Relaxed crystal structures

LiSr2AlO4 (Cmc21), relaxed in r2SCAN:
{"group": "Cmc2_1", "cell": {"a": 5.584, "b": 11.015, "c": 7.025}, "sites": [["Sr", "4a", 0, 0.0554, 0], ["Sr", "4a", 0, 0.4163, 0.14], ["Li", "4a", 0, 0.1947, 0.4157], ["Al", "4a", 0, 0.3172, 0.7064], ["O", "4a", 0, 0.1569, 0.693], ["O", "4a", 0, 0.3688, 0.4697], ["O", "8b", 0.2448, 0.392, 0.8126]]}

NaLiY2O4 (Pmma), relaxed in r2SCAN:
{"group": "Pmma", "cell": {"a": 4.519, "b": 4.52, "c": 10.267}, "sites": [["Y", "2e", 0.25, 0, 0.1235], ["Na", "2e", 0.25, 0, 0.6325], ["O", "2e", 0.25, 0, 0.3434], ["O", "2e", 0.25, 0, 0.9007], ["Y", "2f", 0.25, 0.5, 0.3735], ["Li", "2f", 0.25, 0.5, 0.8918], ["O", "2f", 0.25, 0.5, 0.1436], ["O", "2f", 0.25, 0.5, 0.5945]]}

NaLiLu2O4 (Pmma), relaxed in r2SCAN:
{"group": "Pmma", "cell": {"a": 4.441, "b": 4.445, "c": 9.931}, "sites": [["Lu", "2e", 0.25, 0, 0.1235], ["Na", "2e", 0.25, 0, 0.6315], ["O", "2e", 0.25, 0, 0.3451], ["O", "2e", 0.25, 0, 0.8989], ["Lu", "2f", 0.25, 0.5, 0.3731], ["Li", "2f", 0.25, 0.5, 0.8928], ["O", "2f", 0.25, 0.5, 0.1416], ["O", "2f", 0.25, 0.5, 0.5961]]}

NaLiSc2O4 (Pmma), relaxed in r2SCAN:
{"group": "Pmma", "cell": {"a": 4.289, "b": 4.289, "c": 9.322}, "sites": [["Sc", "2e", 0.25, 0, 0.1233], ["Na", "2e", 0.25, 0, 0.6303], ["O", "2e", 0.25, 0, 0.346], ["O", "2e", 0.25, 0, 0.8983], ["Sc", "2f", 0.25, 0.5, 0.3731], ["Li", "2f", 0.25, 0.5, 0.8919], ["O", "2f", 0.25, 0.5, 0.1412], ["O", "2f", 0.25, 0.5, 0.5971]]}

LiCa2YO4 (Fmmm), relaxed in r2SCAN:
{"group": "Fmmm", "cell": {"a": 6.573, "b": 13.22, "c": 9.717}, "sites": [["Y", "8h", 0, 0.1308, 0], ["Li", "8h", 0, 0.3899, 0], ["Ca", "8d", 0.25, 0, 0.25], ["Ca", "8f", 0.25, 0.25, 0.25], ["O", "8g", 0.2426, 0, 0], ["O", "8e", 0.25, 0.25, 0], ["O", "16m", 0, 0.1252, 0.2321]]}

NaLiSc2O4 (Imma), relaxed in r2SCAN:
{"group": "Imma", "cell": {"a": 6.231, "b": 6.311, "c": 8.888}, "sites": [["Li", "4a", 0, 0, 0], ["Sc", "4b", 0, 0, 0.5], ["Sc", "4c", 0.25, 0.25, 0.25], ["Na", "4d", 0.25, 0.25, 0.75], ["O", "8h", 0, 0.0252, 0.2612], ["O", "8i", 0.2687, 0.25, 0.0118]]}

LiCa2LuO4 (Fmm2), relaxed in r2SCAN:
{"group": "Fmm2", "cell": {"a": 9.758, "b": 6.486, "c": 6.491}, "sites": [["Lu", "4a", 0, 0, 0], ["Li", "4a", 0, 0, 0.5167], ["Ca", "8b", 0.25, 0.25, 0.2499], ["O", "8c", 0, 0.2554, 0.2432], ["O", "8d", 0.2249, 0, 0.0001]]}
